Relaxed structures: KTa0.75Nb0.25O3/PbHfO3 on KTa0.75Nb0.25O3(001)

Each layer is strained to the substrate's lattice, and an alloy is one ordered cell. In a superlattice, the layers' middles were held while the interfaces relaxed.

Bulk PbHfO3, strained in its (001) plane, started from a⁻a⁻c⁺ tilts (PbHfO3), relaxed in r2SCAN:
{"group": "Pnma", "cell": {"a": 5.645, "b": 8.441, "c": 5.645}, "sites": [["Hf", "4a", 0, 0, 0], ["O", "4c", 0.0059, 0.25, 0.0489], ["O", "8d", 0.1984, 0.0223, 0.6982], ["Pb", "4c", 0.0147, 0.75, 0.504]]}

Bulk PbHfO3, strained in its (001) plane, started from a⁻a⁻c⁻ tilts (PbHfO3), relaxed in r2SCAN:
{"group": "C2/c", "cell": {"a": 10.139, "b": 5.645, "c": 5.645, "beta": 123.51}, "sites": [["Hf", "4d", 0.25, 0.25, 0.5], ["O", "4e", 0, 0.2814, 0.25], ["O", "8f", 0.239, 0.0563, 0.1829], ["Pb", "4e", 0, 0.2598, 0.75]]}

A superlattice of the two layers (13 Hf, 11 K, 3 Nb, 72 O, 13 Pb and 8 Ta atoms), relaxed in r2SCAN:
120
Lattice="5.645 0 0 0 5.645 0 0.0002 -0.1555 49.4279" pbc="T T T"
Ta 5.631 0.01 0.004
K 2.816 0.003 2.002
O 2.798 2.841 2.034
K 5.633 2.822 2
O 0.02 5.634 1.963
Ta 5.641 0 4.009
O 1.404 1.405 3.993
O 4.239 1.409 3.979
Nb 2.815 2.825 3.975
O 1.399 4.24 4.003
O 4.235 4.244 3.988
K 2.821 0.002 5.986
O 5.64 0.004 5.984
O 2.824 2.822 5.997
K 5.642 2.823 5.986
Ta 0 0 7.983
O 1.411 1.411 7.983
O 4.234 1.411 7.983
Ta 2.823 2.823 7.983
O 1.411 4.234 7.983
O 4.234 4.234 7.983
O 0 0 9.978
K 2.823 0 9.982
K 0 2.823 9.982
O 2.822 2.823 9.977
Ta 0 0 11.974
O 1.41 1.41 11.974
O 4.235 1.41 11.974
Nb 2.823 2.823 11.974
O 1.41 4.235 11.974
O 4.235 4.235 11.974
O 0 0 13.97
K 2.823 0 13.967
K 0 2.823 13.967
O 2.823 2.823 13.971
Ta 5.645 -0.002 15.963
O 1.415 1.409 15.964
O 4.238 1.411 15.968
Ta 2.821 2.822 15.966
O 1.415 4.235 15.961
O 4.238 4.232 15.966
K 2.842 0.002 17.949
O 0.002 -0.009 17.96
K 0.024 2.821 17.952
O 2.81 2.824 17.956
O 4.22 1.406 19.922
O 4.204 4.244 19.949
Ta 0.087 0.004 19.958
O 1.399 1.4 19.967
Nb 2.913 2.828 19.962
O 1.387 4.226 19.978
O 5.549 0.007 21.935
O 2.857 2.767 21.935
K 0.047 2.833 21.979
Pb 2.931 0.047 22.084
O 1.75 4.552 23.904
Hf 0.03 -0.008 24.075
O 3.944 1.101 24.063
Hf 2.834 2.824 24.08
O 1.139 1.692 24.155
O 4.527 3.95 24.18
Pb 0.057 2.851 26.149
Pb 2.777 -0.074 26.211
O 2.671 2.947 26.186
O 0.178 5.495 26.186
O 4.543 1.687 28.19
O 3.903 4.533 28.239
Hf 0 -0.034 28.297
O 1.729 1.063 28.327
Hf 2.824 2.791 28.298
O 1.099 3.889 28.438
Pb 2.873 -0.035 30.401
O 5.477 -0.015 30.409
O 2.991 2.75 30.408
Pb 5.592 2.764 30.411
O 1.094 1.669 32.427
O 1.729 4.492 32.427
Hf 0 -0.059 32.52
Hf 2.823 2.763 32.52
O 3.916 1.034 32.613
O 4.552 3.857 32.613
O 0.177 -0.071 34.634
Pb 2.767 -0.071 34.634
Pb 0.056 2.751 34.634
O 2.646 2.751 34.634
Hf 0 -0.083 36.747
O 4.552 1.645 36.654
Hf 2.823 2.739 36.747
O 3.916 4.468 36.654
O 1.729 1.01 36.84
O 1.094 3.833 36.84
Pb 2.878 -0.096 38.86
O 5.468 -0.096 38.86
O 3 2.727 38.86
Pb 5.59 2.727 38.86
O 1.1 1.614 40.916
O 1.73 4.441 40.859
Hf 0 -0.11 40.975
Hf 2.825 2.713 40.969
O 4.561 3.799 41.042
O 3.922 0.988 41.073
Pb 0.051 2.74 43.072
O 2.664 2.786 43.081
O 0.158 5.43 43.092
Pb 2.767 5.486 43.092
O 4.558 1.6 45.104
Hf 5.641 -0.134 45.214
O 1.748 0.934 45.228
Hf 2.816 2.688 45.193
O 3.9 4.428 45.173
O 1.072 3.762 45.314
Pb 2.845 -0.097 47.298
O 5.541 -0.085 47.316
O 2.935 2.594 47.275
Pb 5.589 2.668 47.306
O 1.471 4.221 49.24
O 1.264 1.332 49.286
O 4.374 4 49.313
O 4.141 1.111 49.373
Hf 2.811 2.679 49.389
